Relaxed structures: Fm-3m K2SiF6(110) on I-42d CuGaSe2(110)

2 cells of K2SiF6(110) on 2 of CuGaSe2(110), with [001] along [1-10]; the film is strained by +0.1% and −1.2% in the plane and +0.6% along its normal. The learned potential PET-MAD placed the film on the substrate, for up to three pairs of terminations. DFT then relaxed up to 6 Å on each side of the interface, with the rest of the substrate held and the rest of the film rigid, and the same atoms of each slab alone.

The interface (24 Cu, 84 F, 24 Ga, 28 K, 48 Se and 14 Si atoms), relaxed in r2SCAN+rVV10:
222
Lattice="4.6083 6.4309 0 -8.9742 6.4309 0 0 0 57.6" pbc="T T F"
Se -3.401 2.473 6.977
Se -5.584 8.904 6.977
Se -7.938 5.701 7.319
Se -1.146 5.7 7.319
Cu -1.494 3.41 7.922
Ga -5.898 6.819 7.897
Ga 0.893 6.819 7.897
Cu -3.676 9.841 7.922
Cu -6.474 9.459 9.119
Cu 0.317 9.459 9.119
Se 0.098 2.423 9.331
Se -4.485 5.522 9.327
Se 2.306 5.522 9.327
Ga -2.25 6.434 9.316
Ga 4.541 6.435 9.316
Se -2.085 8.853 9.331
Ga -1.067 3.226 11.287
Se -7.863 5.647 11.307
Se -1.071 5.647 11.307
Cu -5.586 6.423 11.272
Cu 1.205 6.423 11.272
Se -5.537 8.832 11.263
Se 1.254 8.832 11.263
Ga -3.25 9.657 11.287
Cu 0 0 13.265
Se 0.021 2.399 13.281
Ga -4.487 3.215 13.265
Ga 2.304 3.215 13.265
Se -4.448 5.639 13.25
Se 2.343 5.639 13.25
Cu -2.183 6.431 13.265
Se -2.161 8.83 13.281
Cu -1.091 3.215 15.243
Se -1.07 5.615 15.228
Ga -5.579 6.431 15.243
Ga 1.213 6.431 15.243
Cu -3.274 9.646 15.243
Se -3.253 12.045 15.228
Se -3.356 2.424 15.259
Se -5.539 8.855 15.259
Ga 0 0 17.221
Se 0.039 2.424 17.206
Cu -4.487 3.215 17.221
Cu 2.304 3.215 17.221
Se -4.466 5.615 17.236
Se 2.326 5.615 17.236
Ga -2.183 6.431 17.221
Se -2.144 8.855 17.206
Ga -1.091 3.215 19.199
Se -7.843 5.639 19.214
Se -1.052 5.639 19.214
Cu -5.579 6.431 19.199
Cu 1.213 6.431 19.199
Se -5.557 8.83 19.184
Se 1.234 8.83 19.184
Ga -3.274 9.646 19.199
Cu 0 0 21.177
Se 0.021 2.399 21.192
Ga -4.487 3.215 21.177
Ga 2.304 3.215 21.177
Se -4.448 5.639 21.162
Se 2.343 5.639 21.162
Cu -2.183 6.431 21.177
Se -2.161 8.83 21.192
Se -1.07 5.615 23.14
Se -3.253 12.045 23.14
Se -3.356 2.424 23.17
Cu -1.091 3.215 23.155
Ga -5.579 6.431 23.155
Ga 1.213 6.431 23.155
Se -5.539 8.855 23.17
Cu -3.274 9.646 23.155
Se -0.004 2.428 25.128
Cu 2.253 3.232 25.113
Se -4.441 5.586 25.139
Ga -8.957 6.436 25.132
Ga -2.174 6.439 25.121
Se -2.126 8.86 25.1
Se 2.333 5.631 25.16
Cu 0.153 9.608 25.189
Se -5.519 8.753 26.986
Ga -1.182 3.196 27.131
Se -0.993 5.616 27.072
Se -7.771 5.65 27.096
Ga -3.275 9.667 27.085
Cu -5.445 6.342 27.181
Cu 1.321 6.332 27.247
Se 1.171 8.773 27.215
Ga 2.04 3.534 28.433
Cu -2.555 6.573 28.491
Cu 4.283 6.561 28.617
Ga -4.717 3.482 28.956
Se 0.022 2.433 29.08
Se -2.265 8.844 29.104
Se 2.276 5.638 29.31
Se -4.549 5.778 29.297
F 0.242 9.426 31.018
F 2.247 8.094 31.301
F -8.858 6.365 31.367
F -2.296 11.339 31.43
F -2.505 3.802 32.364
F 0.207 7.453 32.402
Si 1.191 8.818 32.353
K -0.048 2.395 32.487
K -4.581 5.64 32.544
K -2.28 8.892 32.475
Si -3.296 12.081 32.539
K 2.335 5.683 32.562
F -6.906 7.025 32.596
F -4.309 10.715 32.588
F 0.108 9.572 33.435
F 2.085 8.227 33.682
F -4.287 12.802 33.748
F -2.361 11.39 33.802
F 2.064 3.356 34.089
F 0.123 4.744 34.068
F -2.412 6.562 34.071
F -4.35 7.953 34.09
F 0.097 2.675 35.281
K -2.326 4.014 35.257
Si 1.083 4.051 35.287
F 2.07 5.43 35.294
F -4.358 5.88 35.295
K -6.797 7.248 35.317
Si -3.372 7.259 35.29
K 0.029 7.3 35.258
F -2.384 8.633 35.28
K -4.465 10.501 35.314
F 2.051 3.357 36.49
F 0.102 4.751 36.472
F -2.391 6.56 36.474
F -4.339 7.956 36.491
F 2.119 8.177 36.918
F 0.194 9.57 36.92
F -2.368 11.392 36.918
F -4.293 12.786 36.92
K -0.051 2.449 38.125
F -2.466 3.827 38.124
K 2.247 5.649 38.124
K -4.539 5.665 38.125
F -6.953 7.043 38.124
F 0.173 7.488 38.125
K -2.24 8.864 38.124
Si 1.158 8.873 38.125
F -4.314 10.704 38.125
Si -3.329 12.089 38.125
F 2.122 8.176 39.329
F 0.197 9.569 39.333
F -2.365 11.392 39.329
F -4.29 12.785 39.333
F 2.059 3.354 39.73
F 0.134 4.747 39.732
F -2.428 6.569 39.73
F -4.353 7.962 39.732
F 0.113 2.665 40.937
K -2.301 4.041 40.936
Si 1.097 4.05 40.937
F 2.082 5.435 40.935
F -4.374 5.88 40.937
K -6.788 7.257 40.936
Si -3.39 7.266 40.937
K 0.009 7.272 40.937
F -2.405 8.65 40.935
K -4.478 10.488 40.937
F 2.062 3.353 42.141
F 0.137 4.746 42.144
F -2.425 6.569 42.141
F -4.351 7.962 42.144
F 2.119 8.177 42.541
F 0.194 9.57 42.543
F -2.368 11.392 42.541
F -4.293 12.786 42.543
K -0.051 2.449 43.748
F -2.466 3.827 43.747
K 2.247 5.649 43.747
K -4.539 5.665 43.748
F -6.953 7.043 43.747
F 0.173 7.488 43.748
K -2.24 8.864 43.747
Si 1.158 8.873 43.748
F -4.314 10.704 43.748
Si -3.329 12.089 43.748
F 2.122 8.176 44.952
F 0.197 9.569 44.956
F -2.365 11.392 44.952
F -4.29 12.785 44.956
F 2.067 3.352 45.439
F 0.121 4.752 45.442
F -2.42 6.567 45.439
F -4.366 7.967 45.442
F 0.107 2.677 46.634
K -2.324 4.016 46.596
Si 1.097 4.052 46.632
F 2.085 5.426 46.631
F -4.38 5.892 46.634
K -6.811 7.231 46.596
Si -3.39 7.267 46.632
K 0.028 7.298 46.598
F -2.402 8.642 46.631
K -4.459 10.513 46.598
F 2.063 3.358 47.844
F 0.134 4.745 47.848
F -2.424 6.573 47.844
F -4.353 7.96 47.848
F 2.119 8.179 48.211
F 0.189 9.567 48.212
F -2.368 11.395 48.211
F -4.298 12.783 48.212
K -0.108 2.369 49.383
F -2.461 3.824 49.4
K -4.595 5.584 49.383
K 2.301 5.731 49.39
F -6.948 7.039 49.4
F 0.164 7.495 49.406
K -2.186 8.947 49.39
F -4.323 10.711 49.406
Si 1.156 8.875 49.454
Si -3.331 12.091 49.454
F 2.15 8.164 50.592
F 0.165 9.59 50.593
F -2.337 11.38 50.592
F -4.322 12.806 50.593

The strained slab of Fm-3m K2SiF6(110) alone (84 F, 28 K and 14 Si atoms), relaxed in r2SCAN+rVV10:
126
Lattice="4.6083 6.4309 0 -8.9742 6.4309 0 0 0 33.6" pbc="T T F"
F 2.166 8.155 7.168
F 0.178 9.582 7.168
F -2.322 11.371 7.169
F -4.31 12.797 7.168
Si 1.171 8.867 8.304
Si -3.316 12.083 8.304
K -0.096 2.36 8.359
F -2.447 3.817 8.363
K -4.583 5.576 8.36
K 2.317 5.727 8.357
F -6.934 7.032 8.363
F 0.181 7.487 8.359
K -2.17 8.943 8.357
F -4.306 10.702 8.36
F 2.139 8.172 9.549
F 0.202 9.562 9.549
F -2.349 11.387 9.549
F -4.285 12.777 9.549
F 2.08 3.349 9.906
F 0.145 4.738 9.904
F -2.407 6.565 9.906
F -4.342 7.954 9.904
F 0.123 2.668 11.116
K -2.307 4.012 11.137
Si 1.112 4.044 11.115
F 2.099 5.42 11.118
F -4.364 5.883 11.117
K -6.794 7.227 11.137
Si -3.375 7.259 11.115
K 0.043 7.29 11.137
F -2.388 8.636 11.118
K -4.444 10.506 11.137
F 2.084 3.345 12.312
F 0.137 4.742 12.31
F -2.404 6.561 12.312
F -4.349 7.958 12.31
F 2.135 8.17 12.782
F 0.21 9.563 12.784
F -2.352 11.385 12.782
F -4.277 12.779 12.784
K -0.035 2.442 13.989
F -2.45 3.82 13.988
K 2.263 5.642 13.988
K -4.522 5.657 13.989
F -6.937 7.036 13.988
F 0.189 7.481 13.989
K -2.224 8.857 13.988
Si 1.174 8.866 13.989
F -4.298 10.697 13.989
Si -3.313 12.082 13.989
F 2.138 8.169 15.193
F 0.213 9.562 15.197
F -2.349 11.385 15.193
F -4.274 12.778 15.197
F 2.075 3.347 15.594
F 0.15 4.74 15.595
F -2.412 6.562 15.594
F -4.337 7.955 15.595
F 0.129 2.658 16.801
K -2.285 4.034 16.799
Si 1.113 4.043 16.8
F 2.098 5.428 16.799
F -4.358 5.873 16.801
K -6.772 7.25 16.799
Si -3.374 7.258 16.8
K 0.025 7.265 16.8
F -2.389 8.643 16.799
K -4.462 10.481 16.8
F 2.078 3.346 18.004
F 0.153 4.739 18.008
F -2.409 6.562 18.004
F -4.334 7.955 18.008
F 2.135 8.17 18.405
F 0.21 9.563 18.407
F -2.352 11.385 18.405
F -4.277 12.779 18.407
K -0.035 2.442 19.612
F -2.45 3.82 19.611
K 2.263 5.642 19.611
K -4.522 5.657 19.612
F -6.937 7.036 19.611
F 0.189 7.481 19.612
K -2.224 8.857 19.611
Si 1.174 8.866 19.612
F -4.298 10.697 19.612
Si -3.313 12.082 19.612
F 2.138 8.169 20.816
F 0.213 9.562 20.819
F -2.349 11.385 20.816
F -4.274 12.778 20.819
F 2.083 3.345 21.302
F 0.137 4.745 21.306
F -2.404 6.56 21.302
F -4.35 7.96 21.306
F 0.123 2.67 22.498
K -2.308 4.008 22.46
Si 1.113 4.045 22.496
F 2.101 5.419 22.494
F -4.364 5.885 22.498
K -6.795 7.224 22.46
Si -3.374 7.26 22.496
K 0.044 7.291 22.462
F -2.386 8.635 22.494
K -4.443 10.506 22.462
F 2.079 3.351 23.707
F 0.15 4.738 23.712
F -2.408 6.566 23.707
F -4.337 7.953 23.712
F 2.135 8.172 24.075
F 0.205 9.56 24.076
F -2.352 11.388 24.075
F -4.282 12.776 24.076
K -0.092 2.362 25.247
K -4.579 5.577 25.247
F -2.444 3.817 25.263
K 2.317 5.724 25.254
F -6.932 7.032 25.263
F 0.18 7.488 25.27
K -2.17 8.94 25.254
Si 1.172 8.868 25.318
F -4.307 10.704 25.27
Si -3.315 12.084 25.318
F 2.166 8.157 26.456
F 0.182 9.583 26.457
F -2.321 11.373 26.456
F -4.306 12.799 26.457
